Relaxed structures from a DFT study of an N dangling bond (backed by two Si) near the interface of Si3N4 on Si(001)

They can include metastable forms and reference structures, such as a clean host or a free molecule. Learned potentials proposed many of the starting structures, and made any amorphous part.

A reaction's end (H19N72Si163, net moment 1 μB), relaxed in r2SCAN:
254
Lattice="11.5491 0 0 0 11.5491 0 0.5542 0.4135 28.1478" pbc="T T T"
N 6.866 3.529 0.033
Si 6.568 8.948 0.043
N 11.409 5.029 0.098
N 6.565 10.637 0.131
H 0.106 5.997 0.268
N 4.041 3.934 0.466
N 4.162 0.227 0.579
Si 9.719 0.457 0.804
Si 9.927 4.558 0.977
Si 9.723 8.468 0.973
Si 2.483 3.461 1.145
Si 5.644 3.797 1.215
Si 2.553 11.521 1.239
Si 2.817 7.724 1.325
Si 5.65 11.413 1.415
Si 5.213 7.833 1.545
Si 9.97 2.37 2.22
Si 2.127 5.664 2.343
Si 9.771 6.389 2.377
Si 5.886 5.808 2.509
Si 9.632 10.204 2.487
Si 5.995 1.917 2.579
Si 2.165 9.636 2.575
Si 2.269 1.807 2.707
Si 5.716 9.675 2.932
Si 8.038 2.162 3.726
Si 0.185 6.055 3.7
Si 0.203 2.148 3.79
Si 7.874 6.049 3.771
Si 0.1 9.883 3.766
Si 3.966 5.771 3.887
Si 7.824 9.847 3.953
Si 4.147 1.93 4.056
Si 3.839 9.734 4.22
Si 0.182 4.109 5.111
Si 7.929 4.079 5.118
Si 0.167 7.926 5.141
Si 0.165 0.222 5.193
Si 7.893 0.269 5.225
Si 7.852 7.885 5.241
Si 4.046 3.927 5.302
Si 3.949 7.699 5.319
Si 4.004 0.121 5.494
Si 9.828 4.058 6.517
Si 9.808 0.177 6.598
Si 2.062 4.032 6.563
Si 6.019 4.031 6.56
Si 2.019 7.848 6.612
Si 5.929 7.838 6.598
Si 9.809 7.859 6.55
Si 2.011 0.201 6.687
Si 6.011 0.184 6.683
Si 9.81 2.147 7.913
Si 9.811 5.95 7.934
Si 9.804 9.767 7.95
Si 5.974 2.145 7.977
Si 2.038 2.153 7.983
Si 2.053 5.934 7.958
Si 5.966 5.932 7.957
Si 2.066 9.768 7.974
Si 5.97 9.755 7.973
Si 7.907 2.147 9.311
Si 11.684 2.147 9.344
Si 4.005 2.153 9.291
Si 7.887 5.949 9.308
Si 11.708 5.935 9.334
Si 4.007 5.957 9.282
Si 7.882 9.737 9.338
Si 11.713 9.744 9.35
Si 4.017 9.772 9.304
Si 4.015 0.184 10.591
Si 7.887 0.181 10.598
Si 11.717 0.173 10.624
Si 3.996 4.07 10.673
Si 7.877 4.064 10.705
Si 11.71 4.059 10.731
Si 4.014 7.845 10.697
Si 7.87 7.818 10.737
Si 11.727 7.82 10.746
Si 5.947 0.221 11.919
Si 2.105 0.198 11.958
Si 5.913 4.083 12.032
Si 9.795 11.674 11.961
Si 2.103 4.079 12.08
Si 9.792 4.073 12.08
Si 2.12 7.827 12.122
Si 5.917 7.824 12.098
Si 9.794 7.783 12.106
Si 2.136 2.107 13.335
Si 5.877 2.128 13.303
Si 9.802 2.061 13.257
Si 9.801 9.763 13.347
Si 2.079 9.851 13.336
Si 5.975 9.866 13.27
Si 2.132 5.922 13.59
Si 5.878 5.904 13.552
Si 9.801 5.913 13.584
Si 7.847 2.025 14.523
Si 11.724 2.029 14.583
Si 4.058 10.004 14.589
Si 7.862 9.738 14.671
Si 11.709 9.778 14.717
Si 4.014 2.201 14.773
Si 7.81 5.837 14.91
Si 11.758 5.922 14.981
Si 4.016 5.907 15.097
Si 7.882 11.719 15.905
Si 4.135 8.176 15.959
Si 11.647 11.734 16.007
Si 4.026 0.297 16.098
Si 7.872 3.739 16.076
Si 11.721 3.791 16.093
Si 7.793 7.86 16.119
Si 11.831 7.974 16.242
Si 3.999 3.802 16.565
H 9.599 9.791 17.125
Si 9.696 0.678 17.294
Si 9.804 3.151 17.281
Si 9.737 8.307 17.322
Si 2.365 8.66 17.377
Si 6.057 11.669 17.402
Si 2.006 11.788 17.39
Si 5.943 8.543 17.458
Si 6.176 3.204 17.64
Si 1.817 3.309 17.727
N 6.079 10.118 18.008
N 2.087 10.238 18.22
N 6.289 1.541 18.448
N 1.639 1.637 18.473
N 2.764 7.411 18.532
H 6.341 6.578 18.676
N 5.669 7.342 18.701
N 9.816 3.993 18.869
N 6.659 4.327 18.937
N 1.346 4.523 18.934
H 11.585 7.183 18.902
N 4.027 5.094 19.431
Si 4.194 6.831 19.392
H 4.657 9.704 19.369
N 11.148 9.885 19.426
Si 9.942 11.152 19.418
Si 1.359 7.328 19.536
Si 9.827 8.72 19.635
H 4.039 9.376 19.644
Si 8.236 4.061 19.668
Si 11.343 4.245 19.757
Si 1.258 10.147 19.779
Si 0.808 1.365 20.051
N 10.697 0.87 20.225
Si 6.429 1.672 20.215
Si 5.38 4.297 20.184
N 8.798 10.088 20.172
Si 2.481 4.893 20.262
H 10.075 1.649 20.415
N 1.657 8.732 20.538
N 7.837 2.611 20.608
N 5.118 2.699 20.694
N 0.526 2.925 20.657
N 1.743 6.328 20.817
N 1.623 11.53 20.801
H 6.192 8.792 20.93
N 9.307 7.756 20.997
H 3.998 10.169 20.997
N 8.404 5.04 21.083
N 4.159 7.166 21.176
N 10.96 5.061 21.267
N 6 0.561 21.512
Si 2.583 7.714 21.53
H 6.521 5.803 21.586
Si 8.359 9.224 21.614
N 5.795 5.101 21.66
Si 9.603 6.146 21.681
N 6.634 9.228 21.74
N 3.103 4.378 21.812
Si 11.26 3.483 22.042
Si 8.31 3.58 21.989
N 4.003 10.41 21.987
Si 4.894 1.794 22.154
Si 4.3 5.706 22.207
Si 5.722 10.578 22.317
Si 2.663 11.482 22.253
N 3.178 1.585 22.366
N 9.796 2.767 22.377
H 11.598 8.778 22.505
Si 2.514 3.114 22.835
H 11.027 11.566 22.809
N 11.317 7.976 23.057
N 2.421 8.086 23.115
N 0.83 3.045 23.218
N 8.967 9.53 23.252
N 9.303 6.409 23.42
N 8.004 3.803 23.703
N 5.447 2.028 23.819
Si 9.826 8.077 23.838
N 2.089 10.848 23.823
N 10.891 11.523 23.819
N 8.232 0.943 23.864
Si 9.118 2.41 23.901
N 4.23 5.947 23.914
Si 1.117 7.437 23.938
N 6.086 10.818 24.024
N 1.368 5.793 24.091
H 4.449 7.935 24.238
Si 9.23 11.075 24.186
Si 2.682 9.258 24.313
N 3.088 3.531 24.378
Si 6.599 0.883 24.453
H 0.604 5.278 24.516
Si 8.399 5.321 24.476
Si 2.835 5.207 24.745
N 4.309 8.823 24.711
Si 11.994 2.749 24.841
Si 0.794 11.542 24.785
N 7.053 6.297 24.889
Si 5.503 5.639 25.018
N 10.287 2.513 25.072
Si 4.472 2.795 25.068
N 1.418 8.439 25.331
Si 5.569 9.768 25.297
N 1.294 1.488 25.541
N 10.108 8.389 25.565
N 5.246 4.137 25.792
N 11.953 4.09 25.903
N 8.817 10.835 25.866
N 9.117 4.881 26.013
N 6.587 1.015 26.199
N 11.885 10.715 26.158
N 3.93 1.732 26.317
Si 10.313 3.723 26.25
N 6.993 8.836 26.292
Si 11.674 9.034 26.267
Si 6.778 7.071 26.447
Si 8.831 9.221 26.36
N 2.821 5.339 26.488
N 4.763 10.58 26.533
N 5.202 6.517 26.573
Si 2.311 1.718 26.942
Si 5.045 0.638 27.004
H 4.039 10.045 26.993
Si 8.01 11.937 27.038
Si 4.449 5.061 27.07
Si 1.423 4.579 27.159
H 10.27 3.256 27.634
Si 8.589 5.08 27.681
N 7.797 6.58 27.696
Si 12.005 11.074 27.833
N 9.042 1.329 27.907
N 2.061 3.183 27.94
H 2.989 8.32 28.043
N 11.615 9.243 28.038
N 2.043 11.884 27.998
H 7.759 2.974 28.124
H 8.392 7.309 28.078
N 8.85 8.998 28.071

A reaction's end (H19N72Si163, net moment 1 μB), relaxed in r2SCAN:
254
Lattice="11.5491 0 0 0 11.5491 0 0.5542 0.4135 28.1478" pbc="T T T"
N 6.864 3.534 0.024
Si 6.564 8.953 0.04
N 11.404 5.031 0.094
N 6.558 10.64 0.118
H 0.112 5.993 0.278
N 4.041 3.934 0.465
N 4.16 0.225 0.571
Si 9.717 0.459 0.796
Si 9.923 4.561 0.979
Si 9.72 8.471 0.968
Si 2.483 3.459 1.145
Si 5.644 3.799 1.212
Si 2.552 11.518 1.235
Si 2.82 7.723 1.325
Si 5.649 11.415 1.409
Si 5.216 7.833 1.543
Si 9.972 2.369 2.215
Si 2.131 5.662 2.343
Si 9.773 6.392 2.376
Si 5.891 5.807 2.506
Si 9.636 10.205 2.483
Si 5.998 1.916 2.574
Si 2.169 9.635 2.574
Si 2.272 1.802 2.703
Si 5.722 9.677 2.927
Si 8.041 2.156 3.722
Si 0.19 6.052 3.699
Si 0.206 2.142 3.785
Si 7.878 6.046 3.77
Si 0.105 9.878 3.766
Si 3.973 5.767 3.886
Si 7.831 9.843 3.951
Si 4.152 1.924 4.053
Si 3.846 9.729 4.218
Si 0.192 4.101 5.106
Si 7.937 4.072 5.113
Si 0.175 7.92 5.142
Si 0.172 0.217 5.193
Si 7.901 0.264 5.224
Si 7.86 7.881 5.241
Si 4.056 3.921 5.298
Si 3.958 7.694 5.317
Si 4.013 0.116 5.492
Si 9.838 4.047 6.509
Si 9.817 0.17 6.599
Si 2.072 4.022 6.56
Si 6.029 4.023 6.558
Si 2.03 7.838 6.613
Si 5.939 7.83 6.599
Si 9.817 7.849 6.552
Si 2.021 0.194 6.687
Si 6.021 0.178 6.684
Si 9.822 2.142 7.914
Si 9.826 5.932 7.928
Si 9.815 9.758 7.95
Si 2.049 2.145 7.985
Si 5.988 2.139 7.979
Si 2.067 5.921 7.957
Si 5.981 5.921 7.957
Si 5.982 9.748 7.973
Si 2.077 9.759 7.974
Si 4.019 2.145 9.294
Si 7.921 2.139 9.315
Si 11.697 2.141 9.347
Si 4.022 5.943 9.283
Si 7.905 5.927 9.305
Si 11.722 5.916 9.331
Si 7.895 9.727 9.339
Si 11.726 9.734 9.35
Si 4.03 9.763 9.305
Si 4.029 0.174 10.593
Si 7.904 0.173 10.601
Si 11.726 0.165 10.623
Si 11.728 4.049 10.742
Si 4.012 4.059 10.682
Si 7.889 4.051 10.719
Si 4.032 7.832 10.694
Si 7.898 7.797 10.726
Si 11.739 7.8 10.737
Si 5.963 0.204 11.921
Si 2.115 0.193 11.952
Si 9.811 11.664 11.966
Si 2.125 4.068 12.098
Si 5.922 4.06 12.054
Si 9.809 4.064 12.091
Si 2.131 7.81 12.108
Si 5.949 7.789 12.079
Si 9.816 7.777 12.106
Si 6.035 9.827 13.238
Si 5.885 2.097 13.329
Si 9.815 2.052 13.266
Si 2.092 9.833 13.307
Si 2.155 2.088 13.351
Si 9.829 9.753 13.356
Si 2.153 5.921 13.602
Si 5.889 5.892 13.566
Si 9.813 5.914 13.592
Si 7.865 2.006 14.533
Si 4.094 9.944 14.494
Si 11.738 2.036 14.591
Si 7.895 9.721 14.674
Si 11.746 9.787 14.715
Si 4.018 2.167 14.81
Si 7.823 5.833 14.921
Si 11.773 5.936 14.984
Si 4.03 5.904 15.127
Si 7.908 11.703 15.922
Si 4.137 8.206 15.972
Si 11.708 11.742 16.015
Si 7.869 3.729 16.078
Si 11.71 3.808 16.092
Si 7.792 7.853 16.148
Si 4.087 11.751 16.066
Si 11.86 7.99 16.247
Si 3.982 3.774 16.598
H 9.626 9.793 17.135
Si 9.735 0.685 17.287
Si 9.8 3.156 17.285
Si 9.759 8.304 17.308
Si 2.375 8.705 17.396
Si 6.089 11.676 17.379
Si 2.031 0.277 17.464
Si 5.928 8.517 17.465
Si 6.173 3.204 17.641
H 3.573 0.869 17.662
Si 1.764 3.32 17.748
N 6.102 10.117 18.186
N 2.123 10.269 18.275
N 6.3 1.534 18.448
N 1.504 1.666 18.495
N 2.782 7.456 18.552
N 5.668 7.367 18.743
H 6.383 6.645 18.798
N 9.801 4.006 18.873
N 6.647 4.329 18.939
H 11.593 7.205 18.904
H 6.826 10.074 18.915
N 1.323 4.546 18.951
N 4.014 5.106 19.434
Si 4.186 6.84 19.41
Si 9.925 11.165 19.418
Si 1.364 7.353 19.544
N 11.134 9.903 19.454
Si 9.826 8.72 19.614
Si 8.223 4.07 19.671
Si 11.321 4.263 19.768
Si 1.247 10.166 19.805
Si 0.733 1.379 20.08
N 8.741 10.078 20.113
Si 6.419 1.683 20.211
Si 5.364 4.298 20.179
N 10.632 0.862 20.297
Si 2.467 4.907 20.266
H 10.004 1.635 20.497
N 7.821 2.625 20.618
N 1.644 8.75 20.557
N 5.1 2.699 20.683
N 0.484 2.942 20.672
N 1.751 6.349 20.821
N 1.581 11.555 20.817
H 4.004 10.272 20.867
N 9.295 7.768 20.984
H 6.126 8.663 21.043
N 8.388 5.057 21.084
N 4.166 7.178 21.187
N 10.948 5.088 21.275
N 5.995 0.564 21.503
Si 2.59 7.738 21.534
H 6.52 5.781 21.597
Si 8.348 9.221 21.596
N 5.779 5.094 21.66
Si 9.589 6.161 21.682
N 6.622 9.223 21.736
N 3.089 4.381 21.812
N 3.987 10.404 21.88
Si 8.29 3.6 21.997
Si 4.886 1.799 22.149
Si 11.243 3.511 22.058
Si 4.289 5.706 22.212
Si 2.652 11.483 22.233
Si 5.701 10.576 22.29
N 3.172 1.583 22.365
N 9.779 2.796 22.387
H 11.599 8.771 22.486
Si 2.503 3.114 22.836
H 11.026 11.581 22.798
N 11.312 7.979 23.049
N 2.417 8.083 23.121
N 0.819 3.051 23.222
N 8.968 9.547 23.226
N 9.286 6.426 23.416
N 7.983 3.817 23.711
N 5.443 2.038 23.809
Si 9.821 8.091 23.828
N 2.102 10.843 23.809
N 10.895 11.53 23.809
N 8.224 0.95 23.853
Si 9.101 2.424 23.906
N 4.222 5.949 23.916
Si 1.108 7.435 23.934
N 6.054 10.826 24
N 1.359 5.792 24.093
H 4.442 7.926 24.237
Si 9.232 11.087 24.174
Si 2.673 9.252 24.322
Si 6.589 0.886 24.439
N 3.084 3.533 24.374
H 0.597 5.279 24.529
Si 8.39 5.335 24.479
Si 2.827 5.206 24.746
N 4.308 8.825 24.692
Si 11.983 2.746 24.843
Si 0.801 11.543 24.774
N 7.042 6.308 24.886
Si 5.496 5.642 25.019
N 10.274 2.516 25.074
Si 4.469 2.798 25.065
N 1.41 8.436 25.33
Si 5.563 9.773 25.285
N 1.294 1.489 25.533
N 10.1 8.4 25.552
N 5.241 4.14 25.79
N 11.947 4.087 25.906
N 8.812 10.84 25.851
N 9.116 4.894 26.01
N 11.889 10.717 26.146
N 6.58 1.012 26.184
N 3.928 1.732 26.31
Si 10.305 3.729 26.25
N 6.986 8.843 26.281
Si 11.666 9.038 26.262
Si 6.769 7.079 26.445
Si 8.823 9.229 26.352
N 2.815 5.339 26.488
N 4.752 10.582 26.519
N 5.194 6.52 26.572
Si 2.309 1.718 26.938
Si 5.04 0.636 26.997
H 4.043 10.039 26.995
Si 8.005 11.941 27.027
Si 4.444 5.063 27.071
Si 1.419 4.577 27.161
H 10.253 3.261 27.633
Si 8.586 5.089 27.68
N 7.792 6.588 27.691
Si 12.002 11.077 27.824
N 9.038 1.329 27.899
N 2.06 3.182 27.938
H 2.991 8.32 28.043
N 11.608 9.248 28.029
N 2.042 11.883 27.992
H 7.758 2.979 28.116
H 8.387 7.317 28.073
N 8.847 9.005 28.062

A reaction's end (H19N72Si163, net moment 1 μB), relaxed in r2SCAN:
254
Lattice="11.5491 0 0 0 11.5491 0 0.5542 0.4135 28.1478" pbc="T T T"
N 6.866 3.524 0.037
Si 6.57 8.943 0.04
N 11.408 5.021 0.093
N 6.567 10.632 0.125
H 0.112 5.986 0.268
N 4.041 3.932 0.469
N 4.164 0.215 0.572
Si 9.72 0.455 0.796
Si 9.928 4.552 0.976
Si 9.725 8.467 0.974
Si 2.483 3.456 1.144
Si 5.643 3.796 1.218
Si 2.556 11.516 1.236
Si 2.816 7.724 1.326
Si 5.653 11.409 1.411
Si 5.212 7.832 1.543
Si 9.969 2.368 2.218
Si 2.126 5.663 2.343
Si 9.771 6.387 2.374
Si 5.885 5.808 2.509
Si 9.633 10.206 2.485
Si 5.992 1.914 2.58
Si 2.165 9.637 2.576
Si 2.269 1.804 2.705
Si 5.716 9.675 2.93
Si 8.036 2.165 3.724
Si 0.184 6.058 3.7
Si 0.202 2.15 3.788
Si 7.874 6.054 3.77
Si 0.1 9.887 3.767
Si 3.965 5.776 3.889
Si 7.824 9.852 3.951
Si 4.145 1.933 4.058
Si 3.84 9.738 4.22
Si 0.18 4.112 5.11
Si 7.926 4.083 5.116
Si 0.164 7.931 5.14
Si 0.163 0.228 5.194
Si 7.89 0.274 5.225
Si 7.849 7.891 5.239
Si 4.043 3.932 5.304
Si 3.946 7.704 5.321
Si 4.001 0.126 5.496
Si 9.825 4.065 6.516
Si 9.805 7.869 6.55
Si 9.805 0.186 6.598
Si 2.058 4.039 6.566
Si 6.017 4.038 6.561
Si 5.928 7.846 6.599
Si 2.015 7.856 6.614
Si 2.007 0.21 6.69
Si 6.009 0.193 6.684
Si 9.805 2.156 7.914
Si 9.805 5.959 7.931
Si 9.798 9.777 7.949
Si 2.031 2.162 7.988
Si 5.971 2.154 7.98
Si 2.046 5.943 7.962
Si 5.963 5.94 7.959
Si 2.06 9.778 7.977
Si 5.966 9.764 7.974
Si 4.002 2.166 9.293
Si 7.904 2.159 9.315
Si 11.676 2.161 9.35
Si 11.697 5.948 9.336
Si 4.003 5.969 9.283
Si 7.884 5.96 9.31
Si 7.878 9.75 9.339
Si 4.012 9.785 9.305
Si 11.705 9.758 9.351
Si 4.01 0.197 10.593
Si 7.883 0.194 10.603
Si 11.706 0.187 10.63
Si 3.992 4.083 10.675
Si 7.875 4.077 10.71
Si 11.694 4.076 10.737
Si 7.865 7.831 10.738
Si 11.713 7.836 10.746
Si 4.008 7.859 10.696
Si 5.942 0.238 11.922
Si 2.098 0.214 11.958
Si 5.912 4.103 12.033
Si 9.787 11.689 11.973
Si 2.093 4.1 12.075
Si 9.781 4.089 12.102
Si 2.107 7.843 12.113
Si 5.912 7.841 12.097
Si 9.784 7.803 12.115
Si 2.121 2.129 13.328
Si 5.873 2.148 13.303
Si 9.789 2.072 13.277
Si 2.067 9.863 13.33
Si 5.972 9.882 13.273
Si 9.787 9.779 13.363
Si 2.121 5.944 13.583
Si 5.876 5.925 13.552
Si 9.787 5.941 13.601
Si 7.831 2.042 14.546
Si 11.72 2.037 14.594
Si 4.047 10.019 14.577
Si 7.847 9.762 14.693
Si 11.705 9.784 14.721
Si 4 2.249 14.756
Si 7.795 5.881 14.933
Si 11.756 5.937 14.985
Si 4.006 5.94 15.083
Si 7.841 11.737 15.941
Si 3.992 0.331 16.049
Si 4.143 8.201 15.961
Si 11.647 11.736 16.017
Si 7.855 3.774 16.082
Si 11.711 3.804 16.099
Si 7.758 7.905 16.166
Si 11.845 7.986 16.25
Si 3.98 3.864 16.542
H 9.606 9.787 17.159
Si 9.689 0.68 17.293
Si 9.79 3.168 17.286
Si 9.746 8.297 17.322
Si 2.394 8.678 17.388
Si 5.962 11.729 17.397
Si 2.021 11.801 17.387
Si 5.894 8.633 17.518
Si 6.128 3.286 17.623
Si 1.818 3.332 17.724
N 5.931 10.206 18.095
N 2.169 10.259 18.234
N 6.155 1.645 18.396
N 1.657 1.653 18.463
N 2.784 7.437 18.549
H 6.399 6.727 18.803
N 5.657 7.42 18.75
N 9.814 4.01 18.872
N 6.651 4.376 18.937
N 1.348 4.535 18.942
H 11.597 7.199 18.92
H 7.761 0.539 19.415
N 4.032 5.111 19.442
Si 4.199 6.846 19.417
N 11.216 9.854 19.378
Si 10.009 11.108 19.387
Si 1.376 7.347 19.55
Si 9.907 8.668 19.636
Si 8.225 4.087 19.665
Si 11.345 4.246 19.759
Si 1.311 10.152 19.773
H 7.549 11.46 19.782
Si 0.825 1.367 20.036
N 10.722 0.845 20.202
Si 6.414 1.675 20.182
Si 5.386 4.311 20.193
N 8.897 10.026 20.171
Si 2.484 4.904 20.269
H 10.085 1.617 20.375
N 7.815 2.64 20.589
N 0.524 2.916 20.647
N 1.682 8.745 20.555
N 5.116 2.715 20.7
N 1.753 6.341 20.826
H 6.261 8.863 20.835
N 1.641 11.539 20.79
H 4.027 10.231 20.877
N 9.358 7.726 21.005
N 8.412 5.046 21.092
N 4.172 7.167 21.197
N 10.975 5.046 21.279
N 5.988 0.58 21.508
Si 2.603 7.725 21.543
H 6.521 5.81 21.61
Si 8.409 9.196 21.609
N 5.8 5.102 21.677
Si 9.624 6.125 21.696
N 6.679 9.256 21.682
N 3.099 4.376 21.818
N 4.016 10.384 21.887
Si 11.261 3.461 22.037
Si 8.308 3.574 21.978
Si 4.902 1.808 22.154
Si 4.301 5.701 22.218
Si 2.686 11.469 22.228
Si 5.733 10.578 22.276
N 3.189 1.574 22.368
N 9.792 2.746 22.361
H 11.611 8.772 22.523
Si 2.518 3.102 22.835
H 11.038 11.557 22.801
N 11.33 7.967 23.071
N 2.43 8.072 23.128
N 0.833 3.026 23.213
N 8.982 9.508 23.256
N 9.319 6.393 23.433
N 8.01 3.791 23.697
N 5.456 2.029 23.821
Si 9.84 8.059 23.849
N 2.119 10.833 23.806
N 10.908 11.506 23.811
N 8.239 0.924 23.856
Si 9.12 2.396 23.89
N 4.231 5.939 23.924
Si 1.127 7.423 23.948
N 6.076 10.808 23.994
N 1.371 5.779 24.095
H 4.457 7.917 24.235
Si 9.244 11.062 24.183
Si 2.691 9.243 24.324
Si 6.602 0.871 24.437
N 3.092 3.52 24.378
H 0.604 5.264 24.515
Si 8.402 5.305 24.477
Si 2.838 5.194 24.748
N 4.323 8.811 24.698
Si 11.997 2.733 24.836
Si 0.817 11.528 24.772
N 7.056 6.286 24.887
Si 5.507 5.63 25.021
N 10.289 2.499 25.062
Si 4.479 2.788 25.069
N 1.431 8.426 25.343
Si 5.578 9.762 25.281
N 1.305 1.476 25.533
N 10.119 8.378 25.574
N 5.249 4.13 25.797
N 11.954 4.073 25.901
N 8.829 10.825 25.862
N 9.116 4.862 26.014
N 11.904 10.705 26.148
N 6.59 0.995 26.185
Si 10.314 3.705 26.247
N 3.937 1.722 26.316
N 7.001 8.83 26.285
Si 11.684 9.026 26.271
Si 6.784 7.065 26.443
Si 8.839 9.213 26.361
N 2.822 5.331 26.49
N 4.767 10.569 26.518
N 5.207 6.51 26.574
Si 2.317 1.71 26.937
Si 5.049 0.624 26.996
H 4.051 10.026 26.982
Si 8.014 11.928 27.029
Si 4.451 5.056 27.073
Si 1.423 4.568 27.157
H 10.276 3.245 27.633
Si 8.591 5.071 27.68
N 7.804 6.574 27.691
Si 12.008 11.072 27.825
N 9.041 1.324 27.9
N 2.064 3.174 27.938
H 2.987 8.322 28.044
N 11.616 9.246 28.038
N 2.047 11.879 27.996
H 7.755 2.969 28.126
H 8.399 7.302 28.076
N 8.852 8.994 28.072
